Relaxed surfaces of SrBa7Ti4Pb4O24 (P-43m)

Miller indices refer to the conventional cell with roughly a = 8.2 Å. A slab's termination, or an adsorbate's site, needn't be the most stable one. Unless it was free, the lattice is the bulk crystal's, which may come from another functional.

A (100) slab (14 Ba, 48 O, 8 Pb, 2 Sr and 8 Ti atoms), relaxed in r2SCAN with the first 40 atoms held:
80
Lattice="8.2507 0 0 0 8.2507 0 0 0 30.3546" pbc="T T F"
O 2.055 2.055 12.018
O 6.196 6.196 12.018
Ba 0 0 12.117
Ba 4.125 0 12.117
Ba 0 4.125 12.117
Ba 4.125 4.125 12.117
O 6.196 2.055 12.216
O 2.055 6.196 12.216
O 6.212 0.092 14.204
Ti 6.204 2.047 14.196
O 8.159 2.039 14.204
Pb 2.063 2.063 14.18
O 4.224 2.055 14.188
O 6.196 4.026 14.188
O 2.055 4.224 14.188
O 0.092 6.212 14.204
Ti 2.047 6.204 14.196
O 4.026 6.196 14.188
Pb 6.188 6.188 14.18
O 2.039 8.159 14.204
Sr 0 0 16.243
Ba 4.125 0 16.243
O 6.212 2.039 16.151
Ba 0 4.125 16.243
Ba 4.125 4.125 16.243
O 2.039 6.212 16.151
O 2.039 2.039 16.334
O 6.212 6.212 16.334
O 2.039 0.092 18.281
O 0.092 2.039 18.281
Ti 2.047 2.047 18.289
O 4.026 2.055 18.297
Pb 6.188 2.063 18.305
O 2.055 4.026 18.297
O 6.196 4.224 18.297
Pb 2.063 6.188 18.305
O 4.224 6.196 18.297
Ti 6.204 6.204 18.289
O 8.159 6.212 18.281
O 6.212 8.159 18.281
O 6.227 2.023 7.898
O 2.023 6.227 7.898
Ba 4.125 0 8.114
O 2.044 2.044 8.08
Ba 0 4.125 8.114
Ba 4.125 4.125 8.14
O 6.206 6.206 8.08
Sr 0 0 8.36
Ti 2.056 2.056 9.948
Ti 6.195 6.195 9.948
O 2.04 0.096 10.011
O 0.096 2.04 10.011
O 4.026 2.059 10.003
Pb 6.187 2.063 10.033
O 2.059 4.026 10.003
O 6.191 4.225 10.003
Pb 2.063 6.187 10.033
O 4.225 6.191 10.003
O 8.155 6.21 10.011
O 6.21 8.155 10.011
O 2.054 2.054 20.281
O 6.197 6.197 20.281
Ba 0 0 20.437
Ba 4.125 0 20.444
Ba 0 4.125 20.444
Ba 4.125 4.125 20.436
O 6.191 2.059 20.474
O 2.059 6.191 20.474
Ti 6.189 2.062 22.302
Ti 2.062 6.189 22.302
O 6.186 0.111 22.411
O 4.235 2.064 22.403
O 8.139 2.065 22.411
O 6.187 4.016 22.403
O 2.064 4.235 22.403
O 0.111 6.186 22.411
O 4.016 6.187 22.403
O 2.065 8.139 22.411
Pb 2.062 2.062 22.453
Pb 6.189 6.189 22.453

A (211) slab (28 Ba, 96 O, 16 Pb, 4 Sr and 16 Ti atoms), relaxed in r2SCAN with the first 52 atoms held:
160
Lattice="11.6683 0 0 0 14.2906 0 0 0 29.1824" pbc="T T F"
O 5.834 11.99 12.122
O 0 11.934 12.161
O 1.507 7.226 12.881
O 4.3 7.202 12.878
O 7.368 7.202 12.878
O 10.162 7.226 12.881
O 1.394 14.224 12.946
O 4.458 14.238 12.917
O 7.211 14.238 12.917
O 10.274 14.224 12.946
O 2.883 9.474 13.676
O 8.785 9.474 13.676
Ti 5.834 13.109 13.725
Ba 0 2.382 13.751
O 2.928 2.439 13.832
Ba 5.834 2.382 13.751
O 8.74 2.439 13.832
Pb 0 5.955 13.751
Pb 5.834 5.954 13.751
Sr 0 9.527 13.751
Ba 5.834 9.527 13.751
Ti 0 13.072 13.751
O 1.377 11.934 14.546
O 10.292 11.934 14.546
O 4.44 11.966 14.543
O 7.228 11.966 14.543
O 1.534 4.715 14.637
O 10.134 4.715 14.637
O 4.328 4.71 14.66
O 7.341 4.71 14.66
O 5.834 14.242 15.348
Ba 2.917 0 15.435
Ba 8.751 0 15.435
Ti 2.94 3.582 15.448
Ti 8.728 3.582 15.448
Ba 2.917 7.145 15.435
Ba 8.751 7.145 15.435
Pb 2.917 10.718 15.435
Pb 8.751 10.718 15.435
O 0 14.224 15.361
O 0 7.226 15.491
O 5.834 7.171 15.53
O 1.534 2.439 16.246
O 10.134 2.439 16.246
O 4.328 2.463 16.249
O 7.341 2.463 16.249
O 1.377 9.474 16.285
O 4.44 9.461 16.314
O 7.228 9.461 16.314
O 10.292 9.474 16.285
O 2.951 4.71 17.044
O 8.717 4.71 17.044
O 3.396 14.202 7.476
O 8.272 14.202 7.476
O 1.935 14.216 7.751
O 9.733 14.216 7.751
Pb 2.932 5.896 8.59
Pb 8.736 5.896 8.59
Ba 2.938 2.276 8.691
Ba 8.73 2.276 8.691
O 0 2.398 8.826
O 0 9.27 8.832
O 5.834 9.166 8.851
Ba 2.91 9.534 8.886
Ba 8.758 9.534 8.886
O 5.834 2.232 8.952
Ti 2.964 13.074 8.953
Ti 8.704 13.074 8.953
O 4.315 11.871 9.251
O 7.353 11.871 9.251
O 1.578 11.981 9.521
O 10.09 11.981 9.521
O 4.398 4.644 9.556
O 7.271 4.644 9.556
O 1.437 4.713 9.584
O 10.232 4.713 9.584
Ti 0 3.558 10.14
Ba 0 0.108 10.24
Ti 5.834 3.501 10.189
O 2.919 7.279 10.339
O 8.749 7.279 10.339
Pb 0 10.699 10.339
Pb 5.834 10.681 10.285
O 3.171 14.231 10.313
O 8.497 14.231 10.313
Ba 0 7.106 10.499
Ba 5.834 7.087 10.499
Sr 5.834 0.227 10.629
O 1.428 2.337 11.106
O 10.241 2.337 11.106
O 4.44 2.387 11.233
O 7.229 2.387 11.233
O 1.537 9.5 11.336
O 4.25 9.539 11.31
O 7.418 9.539 11.31
O 10.131 9.5 11.336
O 0 4.697 12.043
Ba 2.922 4.724 12.025
O 5.834 4.733 12.029
Ba 8.746 4.724 12.025
Pb 2.904 1.217 12.113
Pb 8.764 1.217 12.113
Ti 2.898 8.354 12.099
Ti 8.77 8.354 12.099
Ba 2.91 11.872 12.183
Ba 8.759 11.872 12.183
Sr 5.834 4.842 16.924
Ba 0 4.8 16.994
Pb 0 1.172 17.052
Pb 5.834 1.168 17.069
Ti 0 8.34 17.075
Ti 5.834 8.308 17.108
O 2.896 11.96 17.147
O 8.772 11.96 17.147
Ba 0 11.94 17.163
Ba 5.834 11.952 17.157
O 4.502 7.113 17.869
O 7.166 7.113 17.869
O 1.348 7.154 17.868
O 10.32 7.154 17.868
O 4.33 0.008 18.011
O 7.338 0.008 18.011
O 1.476 0.033 18.067
O 10.193 0.033 18.067
Ba 2.908 9.593 18.695
Ba 8.76 9.593 18.695
Ba 2.918 2.298 18.82
Ba 8.751 2.298 18.82
O 0 2.52 18.779
O 5.834 2.5 18.816
O 0 9.412 18.837
O 5.834 9.374 18.848
Pb 2.914 5.993 18.874
Pb 8.754 5.993 18.874
Ti 2.919 13.151 19.035
Ti 8.749 13.151 19.035
O 1.458 12.031 19.636
O 4.346 11.968 19.606
O 7.322 11.968 19.606
O 10.211 12.031 19.636
O 1.386 4.725 19.838
O 10.282 4.725 19.838
O 4.451 4.759 19.805
O 7.218 4.759 19.805
Ti 0 3.568 20.228
Ti 5.834 3.623 20.211
O 2.948 0.045 20.323
O 8.72 0.045 20.323
Sr 0 0.095 20.258
Ba 0 7.142 20.293
Ba 5.834 7.131 20.303
O 2.91 7.472 20.338
O 8.759 7.472 20.338
Ba 5.834 0.102 20.498
Pb 0 10.797 20.615
Pb 5.834 10.769 20.596
O 0.746 2.26 21.448
O 10.922 2.26 21.448
O 5.089 2.464 21.562
O 6.579 2.464 21.562

A (221) slab (28 Ba, 96 O, 16 Pb, 4 Sr and 16 Ti atoms), relaxed in r2SCAN with the first 57 atoms held:
160
Lattice="11.6683 0 0 5.8341 17.5024 0 0 0 26.8009" pbc="T T F"
O 4.44 9.205 11.406
O 7.228 9.205 11.406
O 10.292 9.199 11.375
O 13.045 9.199 11.375
Ba 2.917 6.806 12.025
Ba 8.751 6.806 12.025
O 11.668 6.904 12.024
O 8.785 15.471 11.995
O 14.551 15.471 11.995
Ba 5.834 15.558 12.025
Sr 11.668 15.558 12.025
O 5.834 6.882 12.088
O 10.162 13.177 12.644
O 13.175 13.177 12.644
Pb 2.917 0 12.713
Pb 8.751 0 12.713
Ti 5.834 8.728 12.729
Ti 11.668 8.744 12.686
O 7.368 13.156 12.655
O 15.968 13.156 12.655
O 1.534 4.361 12.776
O 4.328 4.371 12.798
O 7.341 4.371 12.798
O 10.134 4.361 12.776
Ba 5.834 1.945 13.4
Ba 11.668 1.945 13.4
O 2.928 2.038 13.433
O 8.74 2.038 13.433
O 5.834 10.599 13.378
O 11.668 10.606 13.357
Ba 8.751 10.696 13.4
Ba 14.585 10.696 13.4
O 4.458 8.258 14.035
O 7.211 8.258 14.035
O 10.274 8.283 14.014
O 13.062 8.283 14.014
Ti 2.94 3.905 14.093
Ti 8.728 3.905 14.093
Pb 5.834 12.641 14.088
Pb 11.668 12.641 14.088
O 10.292 16.978 14.125
O 13.045 16.978 14.125
O 7.228 16.984 14.157
O 16.108 16.984 14.157
O 2.951 5.747 14.745
O 8.717 5.747 14.745
Sr 5.834 5.834 14.776
Ba 11.668 5.834 14.776
Ba 8.751 14.585 14.776
Ba 14.585 14.585 14.776
O 5.834 14.661 14.838
O 11.668 14.683 14.774
O 1.534 3.432 15.405
O 10.134 3.432 15.405
O 4.328 3.453 15.394
O 7.341 3.453 15.394
Ti 11.668 16.522 15.436
O 2.478 5.037 7.349
O 8.403 5.099 7.335
Ba 11.881 3.546 7.891
Ba 6.052 3.589 7.952
Pb 5.84 14.52 8.491
Pb 11.674 14.528 8.502
O 11.435 9.96 8.572
O 12.62 10.59 8.556
O 1.414 1.489 8.741
O 4.506 1.527 8.745
O 10.338 1.519 8.72
O 4.448 10.2 8.684
O 7.285 10.207 8.66
O 7.25 1.502 8.773
Ti 2.861 5.902 8.794
Ti 8.835 5.906 8.797
O 14.234 7.719 9.036
O 9.112 7.73 9.083
Ba 5.833 8.148 9.197
O 5.846 16.56 9.266
O 11.68 16.571 9.266
Ba 14.591 16.745 9.309
Ba 8.765 16.751 9.305
O 10.432 5.293 9.547
O 4.509 5.461 9.55
Sr 11.689 7.715 9.594
Ti 5.843 0.873 9.774
Ti 11.675 0.895 9.76
O 7.501 5.43 9.947
Pb 8.776 9.807 9.933
Pb 14.541 9.828 9.877
O 13.267 5.29 9.969
O 7.356 14.09 10.024
O 15.99 14.102 10.024
O 10.199 14.164 10.068
O 13.146 14.16 10.064
Ba 2.958 2.749 10.62
Ba 8.779 2.748 10.634
O 5.865 2.985 10.589
Ba 5.824 11.664 10.62
O 11.704 2.857 10.655
O 8.89 11.748 10.807
Ba 11.666 11.824 10.807
O 14.49 11.758 10.816
Ti 8.756 13.676 11.229
Ti 14.585 13.672 11.225
O 1.444 0.477 11.27
O 4.451 0.472 11.293
O 7.233 0.471 11.299
O 10.247 0.48 11.261
Pb 5.847 4.895 11.336
Pb 11.666 4.787 11.362
Pb 2.944 7.82 15.456
Pb 8.755 7.764 15.479
O 7.326 12.14 15.544
O 4.368 12.155 15.537
O 10.176 12.159 15.525
O 13.185 12.161 15.524
Ti 5.819 16.469 15.604
O 5.726 0.904 15.948
Ba 2.914 0.82 16.017
O 11.782 0.895 15.975
Ba 8.759 0.964 16.191
O 8.785 9.696 16.194
O 14.662 9.734 16.209
Ba 5.872 9.865 16.163
Ba 11.703 9.913 16.176
O 4.694 7.225 16.641
O 10.236 16.002 16.721
O 13.073 16.053 16.731
O 10.482 7.328 16.794
O 7.234 16.013 16.784
O 16.082 16.094 16.785
Pb 5.829 2.815 16.869
Pb 11.691 2.832 16.859
Ti 8.736 11.758 17.048
Ti 14.619 11.795 17.038
O 13.395 7.356 17.328
Ba 2.971 4.829 17.445
O 7.535 7.249 17.352
Sr 5.858 13.266 17.352
Ba 11.668 13.451 17.458
O 8.684 13.57 17.545
O 14.655 13.615 17.506
Ba 8.753 4.481 17.65
O 5.727 4.918 17.748
O 11.873 4.962 17.698
Ti 5.85 6.744 17.966
Ti 11.735 6.785 17.995
O 7.344 2.394 18.113
O 10.215 2.41 18.14
O 7.393 11.122 18.07
O 4.364 11.218 18.058
O 10.154 11.165 18.054
O 13.273 11.177 18.08
O 3.654 2.301 18.272
O 2.296 2.381 18.27
Pb 8.756 15.616 18.299
Pb 14.563 15.644 18.299
Ba 8.993 9.076 18.882
Ba 3.112 9.176 18.94
O 5.254 7.575 19.368
O 11.25 7.557 19.465

A (210) slab (21 Ba, 72 O, 12 Pb, 3 Sr and 12 Ti atoms), relaxed in r2SCAN with the first 48 atoms held:
120
Lattice="8.2507 0 0 0 18.4491 0 0 0 26.8695" pbc="T T F"
O 6.212 4.684 11.527
Ba 0 0 11.59
Ba 4.125 0 11.59
O 2.039 4.519 11.609
Ba 0 9.225 11.59
Ba 4.125 9.225 11.59
O 2.039 13.93 11.57
O 6.212 13.765 11.652
O 6.196 7.328 12.427
O 2.039 16.542 12.441
O 0.092 2.778 12.48
Ti 2.047 2.775 12.491
O 4.026 2.771 12.502
Pb 6.188 2.767 12.512
Pb 2.063 11.992 12.512
O 4.224 12.002 12.516
Ti 6.204 12.014 12.52
O 8.159 12.024 12.523
O 2.055 7.417 12.604
O 6.212 16.624 12.605
O 2.055 1.008 13.383
Ba 0 5.535 13.435
Ba 4.125 5.535 13.435
O 6.196 10.239 13.397
Sr 0 14.759 13.435
Ba 4.125 14.759 13.435
O 6.196 0.83 13.472
O 2.055 10.062 13.486
O 2.055 3.653 14.265
O 6.212 12.895 14.264
Ti 6.204 17.505 14.35
O 8.159 17.494 14.346
O 6.196 3.741 14.442
O 0.092 8.291 14.389
Ti 2.047 8.295 14.379
O 4.026 8.299 14.368
Pb 6.188 8.302 14.357
O 2.039 12.977 14.429
Pb 2.063 17.526 14.357
O 4.224 17.516 14.354
O 6.212 15.753 15.217
Ba 0 1.845 15.28
Ba 4.125 1.845 15.28
O 6.212 6.386 15.342
O 2.039 6.55 15.26
Ba 0 11.069 15.28
Ba 4.125 11.069 15.28
O 2.039 15.589 15.299
O 2.827 11.485 7.8
Ba 0.018 16.429 8.149
Ba 4.112 16.507 8.163
O 6.382 2.743 8.277
O 3.798 10.527 8.36
O 4.376 0.674 8.54
O 8.034 0.522 8.587
Pb 6.287 9.982 8.559
Pb 2.037 1.051 8.741
O 0.231 10.503 8.656
O 6.199 14.66 8.765
Ti 6.219 1.144 8.914
O 1.961 5.111 8.906
O 2.043 14.854 8.943
O 6.211 5.634 9.02
Ti 1.963 10.18 8.995
O 6.183 17.463 9.508
Ba 4.241 3.982 9.569
O 2.087 17.468 9.563
Sr 8.063 4.125 9.68
O 2.102 8.529 9.727
Ba 4.155 12.936 9.729
Ba 8.204 12.956 9.818
O 6.193 8.395 9.966
Pb 2.055 6.463 10.499
Ti 6.174 6.574 10.489
O 2.109 11.164 10.532
O 6.182 11.226 10.604
O 6.179 1.577 10.694
O 2.063 1.804 10.738
Ti 2.054 15.605 10.674
O 0.106 15.714 10.683
O 4.012 15.707 10.659
Pb 6.186 15.66 10.681
O 4.196 6.491 10.769
O 8.172 6.509 10.783
O 0.082 13.791 16.031
O 4.053 13.755 16.077
O 6.208 0.03 16.154
O 2.054 0.235 16.216
Pb 2.061 4.631 16.191
O 4.233 4.593 16.22
O 8.143 4.634 16.228
Ti 6.195 4.695 16.226
O 1.965 9.042 16.297
Pb 6.2 13.83 16.335
O 6.345 9.036 16.38
Ti 2.06 13.711 16.363
Sr 0.042 7.318 16.877
O 2.071 11.892 16.905
Ba 4.079 7.343 17.047
O 6.291 11.717 17.119
O 6.194 2.882 17.297
Ba 0.117 16.316 17.254
Ba 4.002 16.304 17.286
O 2.064 2.844 17.397
O 2.057 14.663 17.83
O 6.186 5.488 17.947
Ti 6.112 10.141 17.925
Ti 2.064 0.771 17.971
O 6.189 15.087 17.982
Pb 6.204 0.855 18.124
O 2.017 5.666 18.082
O 4.368 9.774 18.14
O 3.927 1.295 18.25
O 0.21 1.322 18.265
Pb 2.111 10.266 18.286
O 7.753 9.192 18.6
Ba 4.146 3.863 18.724
Ba 8.235 3.932 18.742
O 2.057 17.678 18.74
O 7.073 9.949 19.589

A (210) slab (21 Ba, 72 O, 12 Pb, 3 Sr and 12 Ti atoms), relaxed in r2SCAN with the first 48 atoms held:
120
Lattice="8.2507 0 0 0 18.4491 0 0 0 26.8695" pbc="T T F"
O 6.212 4.684 11.527
Ba 0 0 11.59
Ba 4.125 0 11.59
O 2.039 4.519 11.609
Ba 0 9.225 11.59
Ba 4.125 9.225 11.59
O 2.039 13.93 11.57
O 6.212 13.765 11.652
O 6.196 7.328 12.427
O 2.039 16.542 12.441
O 0.092 2.778 12.48
Ti 2.047 2.775 12.491
O 4.026 2.771 12.502
Pb 6.188 2.767 12.512
Pb 2.063 11.992 12.512
O 4.224 12.002 12.516
Ti 6.204 12.014 12.52
O 8.159 12.024 12.523
O 2.055 7.417 12.604
O 6.212 16.624 12.605
O 2.055 1.008 13.383
Ba 0 5.535 13.435
Ba 4.125 5.535 13.435
O 6.196 10.239 13.397
Sr 0 14.759 13.435
Ba 4.125 14.759 13.435
O 6.196 0.83 13.472
O 2.055 10.062 13.486
O 2.055 3.653 14.265
O 6.212 12.895 14.264
Ti 6.204 17.505 14.35
O 8.159 17.494 14.346
O 6.196 3.741 14.442
O 0.092 8.291 14.389
Ti 2.047 8.295 14.379
O 4.026 8.299 14.368
Pb 6.188 8.302 14.357
O 2.039 12.977 14.429
Pb 2.063 17.526 14.357
O 4.224 17.516 14.354
O 6.212 15.753 15.217
Ba 0 1.845 15.28
Ba 4.125 1.845 15.28
O 6.212 6.386 15.342
O 2.039 6.55 15.26
Ba 0 11.069 15.28
Ba 4.125 11.069 15.28
O 2.039 15.589 15.299
O 2.664 11.62 7.819
O 3.681 10.619 8.178
Ba 0.011 16.433 8.15
Ba 4.116 16.516 8.163
O 6.382 2.759 8.283
O 4.398 0.667 8.521
O 8.021 0.517 8.572
Pb 6.255 10.003 8.572
Pb 2.037 1.053 8.731
O 0.195 10.465 8.724
O 6.205 14.65 8.766
Ti 6.226 1.155 8.908
O 1.963 5.106 8.921
O 2.037 14.861 8.943
O 6.214 5.633 9.025
Ti 1.95 10.187 8.99
O 6.175 17.449 9.523
Ba 4.245 3.971 9.581
O 2.088 17.472 9.577
Sr 8.065 4.117 9.696
O 2.146 8.529 9.704
Ba 4.141 12.949 9.718
Ba 8.211 12.958 9.811
O 6.188 8.391 9.96
Pb 2.059 6.474 10.498
Ti 6.173 6.585 10.488
O 2.149 11.138 10.543
O 6.16 11.226 10.618
O 6.181 1.58 10.695
O 2.062 1.819 10.731
Ti 2.053 15.613 10.669
O 0.106 15.713 10.686
O 4.01 15.698 10.658
Pb 6.186 15.655 10.682
O 4.199 6.487 10.778
O 8.176 6.518 10.786
O 0.083 13.788 16.019
O 4.052 13.751 16.068
O 6.208 0.024 16.154
O 2.055 0.233 16.214
Pb 2.06 4.635 16.189
O 4.236 4.599 16.217
O 8.141 4.636 16.224
Ti 6.194 4.693 16.23
O 1.965 9.044 16.296
Pb 6.2 13.823 16.327
O 6.348 9.038 16.381
Ti 2.06 13.706 16.362
Sr 0.041 7.308 16.879
O 2.07 11.89 16.908
Ba 4.08 7.337 17.05
O 6.292 11.717 17.122
Ba 0.117 16.319 17.245
O 6.194 2.876 17.299
Ba 4.002 16.308 17.277
O 2.065 2.862 17.375
O 2.056 14.66 17.827
O 6.188 5.489 17.945
Ti 6.111 10.14 17.925
Ti 2.063 0.751 17.981
O 6.188 15.081 17.974
Pb 6.205 0.846 18.136
O 2.012 5.68 18.077
O 4.369 9.773 18.144
O 0.234 1.324 18.299
O 3.903 1.298 18.287
Pb 2.112 10.26 18.284
O 7.748 9.19 18.608
Ba 4.137 3.852 18.722
Ba 8.243 3.92 18.739
O 2.057 17.646 18.726
O 7.071 9.948 19.595
